Relaxed point defects in GaCuI4 (I-4)

Each is one defect in a periodic cell, named by the atoms that it adds and removes. Nearby atoms may have rearranged, and its site needn't be the most stable one. Unless it was free, the lattice is the bulk crystal's, which may come from another functional.

Cu in place of one I atom (Cu9Ga8I31, charge +1, atomic moments summing to 0.7 μB), relaxed in r2SCAN:
48
Lattice="-12.6144 0 0 0 -12.6144 0 -6.3072 -6.3072 11.4195" pbc="T T T"
Ga -12.608 -6.234 0.025
Ga -6.181 -12.636 0.08
Ga -6.24 -6.328 0.057
I -1.552 -7.901 1.421
I -4.703 -11.099 1.534
I -7.703 -7.896 1.487
I -4.749 -4.802 1.503
I -7.652 -1.543 1.543
I -11.13 -4.874 1.583
I -1.485 -1.556 1.634
Cu -6.216 -9.495 2.908
Cu -12.655 -3.229 2.918
Cu -6.207 -3.19 2.937
Cu -12.889 -8.958 3.388
I -10.973 -14.293 4.208
I -10.799 -7.901 4.206
I -7.854 -10.964 4.311
I -14.152 -10.935 4.288
I -4.629 -7.978 4.319
I -7.878 -4.645 4.308
I -4.614 -14.347 4.382
I -14.201 -4.762 4.359
Ga -9.448 -15.749 5.694
Ga -9.402 -9.489 5.73
Ga -15.713 -9.456 5.767
Ga -15.729 -3.264 5.8
I -7.931 -7.873 7.14
I -10.984 -4.626 7.139
I -7.963 -14.22 7.175
I -4.569 -11.055 7.158
I -10.931 -10.942 7.199
I -14.186 -7.982 7.211
I -14.166 -14.384 7.252
I -4.59 -4.762 7.3
Cu -15.422 -12.482 8.346
Cu -9.565 -6.296 8.44
Cu -9.453 -12.601 8.551
Cu -15.684 -6.378 8.649
I -7.749 -17.525 9.932
I -14.013 -17.495 10.01
I -17.364 -14.081 9.997
I -11.034 -14.093 9.971
I -7.833 -11.106 9.981
I -10.937 -7.797 10.034
I -14.149 -11.132 10.092
I -17.009 -7.851 10.299
Ga -7.022 -7.557 10.511
Cu -6.823 -15.34 10.742

Cu in place of one I atom (Cu9Ga8I31, charge -3, atomic moments summing to 0.7 μB), loosely relaxed in r2SCAN:
48
Lattice="-12.6144 0 0 0 -12.6144 0 -6.3072 -6.3072 11.4195" pbc="T T T"
Ga -6.312 -12.516 0.02
Ga -12.261 -12.366 0.014
I -1.407 -1.64 1.175
I -4.907 -4.734 1.327
I -7.788 -7.783 1.428
I -7.833 -1.53 1.385
I -4.822 -10.988 1.494
I -1.606 -8.043 1.543
I -10.96 -4.736 1.541
Cu -12.151 -11.354 2.024
Cu -12.559 -3.079 2.701
Cu -6.35 -3.138 2.789
Cu -6.285 -9.351 2.915
Cu -12.63 -9.093 3.141
I -4.672 -14.266 4.119
I -13.383 -11.267 4.143
I -8.04 -10.908 4.129
I -14.2 -4.595 4.117
I -10.767 -7.8 4.209
I -10.974 -14.272 4.259
I -7.832 -4.605 4.332
I -4.832 -7.894 4.378
Ga -3.133 -3.153 5.572
Ga -9.445 -15.736 5.724
Ga -9.408 -9.41 5.725
Ga -15.748 -9.83 5.848
I -14.338 -14.184 7.029
I -7.972 -14.133 7.114
I -14.034 -7.672 7.093
I -10.971 -4.72 7.077
I -4.559 -4.652 7.069
I -10.903 -10.865 7.23
I -7.927 -7.951 7.22
I -5.137 -11.392 7.471
Cu -15.615 -6.257 8.481
Cu -9.426 -6.271 8.526
Cu -16.017 -12.851 8.622
Cu -9.454 -12.593 8.588
I -7.781 -17.404 9.803
I -14.289 -11.22 9.82
I -17.31 -7.72 9.783
I -11.173 -14.103 9.861
I -11.076 -7.677 9.987
I -14.262 -17.329 10.139
I -17.158 -14.586 10.144
I -8.091 -11.128 10.151
Ga -12.698 -12.587 11.313
Ga -18.843 -12.752 11.412

Cu in place of one Ga atom (Cu9Ga7I32, charge -2), relaxed in r2SCAN:
48
Lattice="-12.6144 0 0 0 -12.6144 0 -6.3072 -6.3072 11.4195" pbc="T T T"
Ga -12.62 -6.311 0.022
I -7.787 -7.872 1.426
I -4.828 -4.75 1.434
I -11.065 -11.103 1.474
I -4.808 -11.106 1.463
I -1.46 -7.839 1.492
I -11.161 -4.787 1.491
I -7.802 -1.509 1.451
I -1.547 -1.517 1.45
Cu -12.505 -9.518 2.79
Cu -6.294 -9.482 2.843
Cu -12.733 -3.095 2.783
Cu -6.321 -3.125 2.84
I -10.994 -14.298 4.162
I -14.247 -10.93 4.17
I -4.7 -14.3 4.275
I -7.916 -10.924 4.282
I -11.007 -7.956 4.313
I -4.71 -7.977 4.27
I -14.228 -4.654 4.315
I -7.908 -4.627 4.268
Ga -9.505 -15.74 5.679
Ga -15.74 -9.489 5.681
Ga -9.445 -9.42 5.738
Ga -3.173 -3.185 5.735
I -7.993 -14.222 7.137
I -10.943 -11.026 7.145
I -4.627 -11.014 7.132
I -14.258 -7.939 7.1
I -10.963 -4.694 7.105
I -14.287 -14.21 7.153
I -4.613 -4.681 7.245
I -7.995 -7.943 7.258
Cu -15.797 -12.623 8.575
Cu -9.435 -12.603 8.579
Cu -15.813 -6.429 8.608
Cu -9.398 -6.182 8.631
I -14.149 -17.468 9.929
I -17.394 -7.852 9.945
I -11.087 -7.753 9.928
I -7.822 -17.366 9.957
I -17.408 -14.109 9.972
I -11.045 -14.1 9.994
I -14.188 -11.129 9.993
I -7.824 -11.12 9.971
Ga -12.615 -12.612 11.412
Cu -18.91 -6.304 11.407
Ga -12.613 -6.299 11.401

Cu in place of one Ga atom (Cu9Ga7I32, charge -1, atomic moments summing to 0.8 μB), relaxed in r2SCAN:
48
Lattice="-12.6144 0 0 0 -12.6144 0 -6.3072 -6.3072 11.4195" pbc="T T T"
Ga -12.616 -6.319 0.005
Ga -6.308 -6.311 -0.001
I -1.535 -1.58 1.345
I -11.063 -11.041 1.364
I -7.793 -7.87 1.428
I -4.828 -4.765 1.444
I -4.813 -11.105 1.467
I -1.47 -7.851 1.464
I -11.147 -4.824 1.498
I -7.788 -1.513 1.467
Cu -12.502 -9.508 2.767
Cu -6.301 -9.477 2.841
Cu -12.717 -3.118 2.753
Cu -6.31 -3.138 2.851
I -11.012 -14.295 4.169
I -14.22 -10.933 4.197
I -4.689 -7.98 4.241
I -4.675 -14.3 4.264
I -7.914 -10.918 4.292
I -11.004 -7.982 4.285
I -14.232 -4.642 4.28
I -7.922 -4.629 4.259
Ga -15.747 -9.473 5.677
Ga -9.449 -9.432 5.748
Ga -3.167 -3.184 5.736
Ga -9.503 -3.132 5.673
I -8.002 -14.23 7.133
I -4.622 -10.983 7.15
I -10.963 -4.693 7.111
I -14.288 -14.228 7.163
I -10.942 -11.006 7.171
I -14.298 -7.929 7.154
I -7.995 -7.915 7.242
I -4.63 -4.701 7.221
Cu -15.783 -12.614 8.564
Cu -9.441 -12.609 8.579
Cu -9.432 -6.193 8.64
Cu -15.813 -6.405 8.66
I -14.126 -17.443 9.936
I -17.401 -14.102 9.95
I -11.102 -7.768 9.934
I -7.881 -17.362 10.021
I -11.056 -14.1 9.987
I -14.168 -11.132 9.983
I -7.824 -11.127 9.967
I -17.332 -7.825 10.095
Cu -6.323 -18.897 11.411
Ga -12.615 -6.303 11.414

Ga in place of one I atom (Cu8Ga9I31, charge +2), relaxed in r2SCAN:
48
Lattice="-12.6144 0 0 0 -12.6144 0 -6.3072 -6.3072 11.4195" pbc="T T T"
Ga -6.342 -0.014 0.027
I -1.452 -7.942 1.344
I -4.835 -11.118 1.483
I -7.756 -7.793 1.536
I -11.086 -4.846 1.48
I -4.841 -4.828 1.469
I -1.549 -1.682 1.482
I -7.797 -1.573 1.472
Ga -10.444 -9.33 1.739
Cu -6.285 -9.532 2.897
Cu -12.598 -3.283 2.891
Cu -6.289 -3.168 2.867
Cu -12.653 -8.923 3.183
I -8.267 -10.849 4.029
I -11.054 -14.307 4.246
I -4.634 -14.316 4.224
I -13.98 -10.86 4.25
I -14.266 -4.751 4.22
I -4.666 -8.067 4.283
I -7.934 -4.626 4.274
I -10.96 -7.645 4.525
Ga -9.484 -15.762 5.709
Ga -15.705 -9.521 5.714
Ga -3.145 -3.217 5.682
Ga -9.503 -9.421 5.818
I -4.567 -11.16 7.04
I -4.671 -4.734 7.117
I -14.229 -14.372 7.154
I -7.997 -14.238 7.168
I -10.959 -10.966 7.232
I -14.279 -7.981 7.228
I -7.905 -7.959 7.198
I -10.964 -4.645 7.22
Cu -15.679 -12.712 8.499
Cu -15.741 -6.265 8.493
Cu -9.488 -6.33 8.524
Cu -9.505 -12.669 8.58
I -7.763 -17.522 9.933
I -11.15 -14.137 9.943
I -7.814 -11.183 9.928
I -14.202 -11.122 9.931
I -17.3 -14.157 10.014
I -17.234 -7.89 10.013
I -11.117 -7.779 9.951
I -14.26 -17.43 10.073
Ga -6.769 -6.991 10.891
Ga -12.617 -12.55 11.337
Ga -18.883 -12.606 11.389

Ga in place of one I atom (Cu8Ga9I31, charge -2), loosely relaxed in r2SCAN:
48
Lattice="-12.6144 0 0 0 -12.6144 0 -6.3072 -6.3072 11.4195" pbc="T T T"
Ga -0.032 -6.324 0.042
Ga -6.352 -12.57 0.06
Ga -12.244 -12.588 0.239
Ga -11.237 -10.45 1.292
I -1.424 -1.789 1.252
I -7.869 -7.809 1.362
I -4.909 -4.741 1.362
I -4.906 -11.05 1.549
I -11.086 -4.836 1.467
I -7.845 -1.535 1.493
I -1.506 -7.729 1.624
Cu -12.652 -3.228 2.844
Cu -6.358 -9.328 2.901
Cu -12.27 -9 2.913
Cu -6.326 -3.148 2.858
I -13.118 -11.292 3.478
I -8.181 -10.803 4.113
I -4.651 -14.311 4.212
I -11.022 -14.384 4.29
I -4.753 -7.967 4.278
I -14.23 -4.685 4.335
I -7.853 -4.655 4.329
I -10.858 -7.62 4.474
Ga -15.545 -10.024 5.508
Ga -3.177 -3.191 5.731
Ga -9.456 -9.331 5.809
Ga -9.438 -3.176 5.752
I -7.975 -14.125 7.076
I -14.208 -7.896 7.125
I -14.368 -14.187 7.16
I -10.971 -10.895 7.21
I -4.626 -4.686 7.236
I -5.036 -11.184 7.271
I -7.904 -7.976 7.341
I -10.887 -4.668 7.282
Cu -15.997 -12.626 8.516
Cu -9.49 -12.602 8.537
Cu -15.72 -6.426 8.532
Cu -9.357 -6.282 8.695
I -11.137 -14.072 9.924
I -14.285 -11.135 9.859
I -17.359 -7.901 9.858
I -17.492 -14.207 10.035
I -11.133 -7.716 10.003
I -14.313 -17.434 10.124
I -7.8 -17.44 10.119
I -7.928 -11.181 10.057
Ga -12.725 -12.565 11.331

Ga in place of one I atom (Cu8Ga9I31, charge +1, atomic moments summing to 0.7 μB), relaxed in r2SCAN:
48
Lattice="-12.6144 0 0 0 -12.6144 0 -6.3072 -6.3072 11.4195" pbc="T T T"
Ga -6.301 -12.627 0.039
I -1.482 -7.899 1.317
I -4.795 -11.117 1.5
I -7.732 -7.803 1.5
I -11.143 -4.835 1.49
I -4.805 -4.798 1.472
I -7.754 -1.559 1.502
I -1.563 -1.565 1.572
Ga -10.499 -9.345 1.674
Cu -12.716 -3.247 2.836
Cu -6.278 -9.546 2.889
Cu -6.265 -3.167 2.893
Cu -12.685 -8.912 3.144
I -8.295 -10.857 3.963
I -11.061 -14.358 4.23
I -14.023 -10.848 4.182
I -4.641 -14.349 4.312
I -4.697 -8.056 4.299
I -14.253 -4.768 4.299
I -7.906 -4.635 4.292
I -10.957 -7.649 4.461
Ga -9.479 -15.763 5.71
Ga -15.679 -9.49 5.709
Ga -9.517 -9.432 5.769
Ga -15.765 -3.264 5.753
I -4.525 -11.139 7.042
I -7.989 -14.172 7.095
I -14.218 -14.375 7.189
I -10.999 -10.972 7.176
I -14.257 -7.951 7.191
I -7.925 -8.012 7.193
I -10.879 -4.693 7.24
I -4.656 -4.749 7.227
Cu -15.652 -12.69 8.521
Cu -9.493 -12.627 8.528
Cu -15.802 -6.366 8.608
Cu -9.329 -6.271 8.688
I -11.104 -14.097 9.946
I -7.815 -11.148 9.901
I -7.691 -17.406 10.025
I -17.313 -14.126 9.999
I -14.197 -11.095 9.969
I -11.079 -7.77 9.963
I -14.202 -17.459 10.053
I -17.162 -7.875 10.187
Ga -7.173 -7.398 10.437
Ga -12.585 -12.526 11.348
Ga -6.285 -12.578 11.367

Ga in place of one I atom (Cu8Ga9I31, charge -3, atomic moments summing to 0.7 μB), loosely relaxed in r2SCAN:
48
Lattice="-12.6144 0 0 0 -12.6144 0 -6.3072 -6.3072 11.4195" pbc="T T T"
Ga -12.564 -6.292 0.015
Ga -6.387 -12.593 0.129
Ga -12.206 -12.522 0.226
Ga -11.17 -10.337 1.259
I -7.897 -7.804 1.346
I -1.353 -1.745 1.282
I -4.937 -4.78 1.388
I -7.885 -1.61 1.516
I -4.929 -11.024 1.586
I -10.885 -4.705 1.585
I -1.587 -7.823 1.656
Cu -12.533 -3.185 2.849
Cu -6.412 -9.326 2.907
Cu -12.327 -8.981 2.908
Cu -6.357 -3.198 2.893
I -12.979 -11.32 3.523
I -8.24 -10.835 4.09
I -4.653 -14.34 4.194
I -14.187 -4.675 4.249
I -10.98 -14.353 4.407
I -5.024 -7.842 4.387
I -10.848 -7.599 4.416
I -7.808 -4.664 4.466
Ga -3.017 -9.858 5.289
Ga -15.732 -3.205 5.676
Ga -9.423 -15.788 5.833
Ga -9.527 -9.346 5.774
I -14.293 -14.187 7.049
I -14.21 -7.924 7.091
I -7.987 -14.133 7.192
I -4.891 -11.181 7.218
I -11.052 -10.897 7.159
I -4.545 -4.71 7.179
I -7.977 -8.02 7.328
I -10.911 -4.696 7.303
Cu -15.968 -12.731 8.501
Cu -9.535 -12.525 8.549
Cu -15.707 -6.467 8.533
Cu -9.385 -6.328 8.707
I -14.279 -11.164 9.829
I -17.401 -7.903 9.819
I -11.171 -14.064 9.914
I -17.3 -14.41 9.963
I -8.067 -11.06 10.017
I -7.813 -17.46 10.071
I -11.153 -7.722 10.062
I -14.378 -17.478 10.198
Ga -12.747 -12.57 11.326

Ga in place of one Cu atom (Cu7Ga9I32, charge +2), loosely relaxed in r2SCAN:
48
Lattice="-12.6144 0 0 0 -12.6144 0 -6.3072 -6.3072 11.4195" pbc="T T T"
Ga -6.306 -12.608 0.005
Ga -6.321 -6.313 0.01
I -11.155 -11.028 1.434
I -1.464 -7.884 1.422
I -4.81 -11.086 1.474
I -7.82 -7.843 1.466
I -11.095 -4.785 1.508
I -4.839 -4.793 1.468
I -7.788 -1.517 1.46
I -1.521 -1.526 1.506
Cu -6.315 -9.46 2.823
Cu -6.313 -3.151 2.847
Ga -12.616 -9.449 2.855
Cu -12.603 -3.142 2.885
I -10.988 -14.259 4.246
I -4.681 -14.294 4.242
I -7.94 -10.976 4.211
I -4.688 -7.939 4.2
I -14.232 -4.648 4.239
I -7.945 -4.628 4.24
I -14.186 -10.912 4.282
I -11.048 -7.993 4.292
Ga -9.46 -15.759 5.701
Ga -3.154 -3.158 5.698
Ga -9.365 -9.609 5.812
Ga -3.267 -9.309 5.802
I -14.233 -14.265 7.131
I -4.6 -11.075 7.069
I -8.013 -7.859 7.078
I -10.99 -4.67 7.121
I -7.97 -14.25 7.176
I -10.945 -11.007 7.238
I -14.296 -7.924 7.234
I -4.641 -4.687 7.156
Cu -15.674 -12.634 8.534
Cu -9.545 -6.282 8.539
Cu -9.484 -12.701 8.587
Cu -15.746 -6.219 8.589
I -7.853 -17.441 9.899
I -17.38 -14.079 9.896
I -14.124 -17.384 9.988
I -11.103 -14.146 10.003
I -7.922 -11.157 10.047
I -14.139 -11.126 9.96
I -11.085 -7.791 9.967
I -17.309 -7.748 10.065
Ga -18.782 -12.5 11.319
Ga -6.459 -6.406 11.329

Ga in place of one Cu atom (Cu7Ga9I32, charge +1, atomic moments summing to 0.7 μB), relaxed in r2SCAN:
48
Lattice="-12.6144 0 0 0 -12.6144 0 -6.3072 -6.3072 11.4195" pbc="T T T"
I -1.62 -7.716 1.34
I -11.005 -11.213 1.357
I -4.826 -11.082 1.445
I -7.798 -7.846 1.439
I -7.791 -1.527 1.446
I -11.133 -4.783 1.477
I -4.835 -4.783 1.457
I -1.479 -1.544 1.455
Cu -6.317 -9.464 2.833
Cu -6.312 -3.148 2.847
Ga -12.612 -9.447 2.859
Cu -12.605 -3.144 2.878
I -4.685 -14.286 4.247
I -4.694 -7.981 4.238
I -10.995 -14.271 4.269
I -7.932 -10.941 4.254
I -14.234 -4.632 4.262
I -7.934 -4.629 4.251
I -14.364 -11.069 4.356
I -10.861 -7.836 4.379
Ga -9.459 -15.764 5.716
Ga -3.164 -15.766 5.714
Ga -9.363 -9.477 5.798
Ga -3.261 -9.44 5.783
I -14.291 -14.244 7.181
I -7.972 -14.234 7.172
I -10.94 -10.955 7.178
I -4.696 -11.02 7.203
I -14.295 -7.965 7.163
I -7.914 -7.908 7.213
I -10.943 -4.672 7.184
I -4.644 -4.695 7.161
Cu -15.758 -12.622 8.573
Cu -9.474 -12.627 8.555
Cu -15.757 -6.299 8.554
Cu -9.46 -6.291 8.571
I -14.14 -17.435 9.942
I -11.099 -14.099 9.946
I -7.874 -11.073 9.926
I -17.362 -7.844 9.927
I -7.807 -17.437 9.962
I -17.42 -14.088 9.966
I -14.151 -11.123 9.96
I -11.079 -7.788 9.956
Ga -6.29 -12.509 11.342
Ga -6.329 -6.403 11.341
Ga -12.62 -12.61 11.409
Ga -12.616 -6.306 11.406

One Cu vacancy (Cu15Ga16I64, charge -1), relaxed in r2SCAN:
95
Lattice="0 -12.6144 -11.4195 -12.6144 0 -11.4195 12.6144 0 -11.4195" pbc="T T T"
I -1.69 -10.948 -30.017
Ga -3.157 -9.534 -28.563
I 1.68 -10.96 -27.1
I -1.681 -7.962 -27.102
I -4.684 -10.98 -27.038
Cu 3.142 -12.585 -25.717
Cu -3.145 -6.34 -25.718
I -7.845 -11.151 -24.291
I -1.534 -11.134 -24.307
I 4.777 -11.127 -24.295
I -4.779 -7.797 -24.296
I 1.534 -7.792 -24.307
I -1.532 -4.843 -24.308
Ga -0.006 -12.613 -22.847
Ga 6.309 -12.606 -22.834
Ga -6.312 -6.32 -22.834
Ga 0.006 -6.313 -22.848
Ga 6.307 -6.304 -22.833
I -11.129 -11.151 -21.366
I -4.822 -11.077 -21.393
I 1.481 -11.082 -21.386
I 7.794 -11.087 -21.373
I -7.796 -7.838 -21.37
I -1.482 -7.842 -21.386
I 4.818 -7.848 -21.392
I -4.827 -4.78 -21.381
I 1.486 -4.796 -21.375
I -1.468 -1.578 -21.432
Cu -6.314 -9.461 -19.979
Cu -0.001 -9.463 -19.984
Cu 6.31 -9.466 -19.98
Cu -6.309 -3.155 -19.975
Cu 0.001 -3.154 -19.988
I -1.62 -10.944 -18.579
I 4.666 -10.95 -18.591
I -10.928 -7.978 -18.598
I -4.669 -7.976 -18.593
I 1.619 -7.982 -18.578
I -7.936 -4.641 -18.592
I -1.615 -4.643 -18.57
I 4.683 -4.639 -18.583
I -4.681 -1.668 -18.592
I 1.622 -1.668 -18.592
I -7.885 -10.927 -18.527
I 7.884 -8.001 -18.529
Ga -3.152 -9.458 -17.12
Ga 3.148 -9.469 -17.118
Ga -9.458 -9.391 -17.144
Ga -9.456 -3.156 -17.129
Ga -3.159 -3.154 -17.129
Ga 3.143 -3.153 -17.131
I -4.622 -10.993 -15.657
I 1.669 -10.996 -15.656
I -1.673 -7.931 -15.659
I 4.621 -7.933 -15.658
I -10.927 -4.691 -15.668
I -4.655 -4.689 -15.687
I 1.663 -4.683 -15.667
I 7.984 -4.681 -15.664
I -7.96 -1.62 -15.689
I -1.687 -1.62 -15.668
I 4.627 -1.627 -15.664
I -7.931 -7.946 -15.62
Cu -3.123 -12.607 -14.251
Cu -9.436 -6.312 -14.281
Cu -3.154 -6.287 -14.267
Cu 3.122 -6.32 -14.252
Cu -9.464 -0.027 -14.268
Cu -3.18 -0.001 -14.28
I -1.502 -11.146 -12.86
I -4.771 -7.777 -12.87
I 1.502 -7.781 -12.861
I -7.846 -4.81 -12.851
I -1.519 -4.787 -12.919
I 4.779 -4.834 -12.882
I -11.099 -1.53 -12.925
I 1.53 -1.47 -12.888
I 7.832 -1.476 -12.883
I -4.768 -1.504 -12.849
Ga -0.071 -6.312 -11.394
Ga -12.545 -0.007 -11.397
Ga -6.309 -0.008 -11.415
I -4.82 -4.782 -9.955
I 1.466 -4.734 -10.018
I -7.795 -1.528 -9.952
I -1.485 -1.515 -9.953
I 4.824 -1.529 -9.96
I -1.484 -7.783 -9.943
Cu -6.309 -3.157 -8.573
Cu -0.003 -3.163 -8.569
I -1.624 -4.645 -7.17
I -4.684 -1.676 -7.165
I 1.612 -1.67 -7.153
Ga -3.144 -3.159 -5.712
I -1.664 -1.628 -4.249
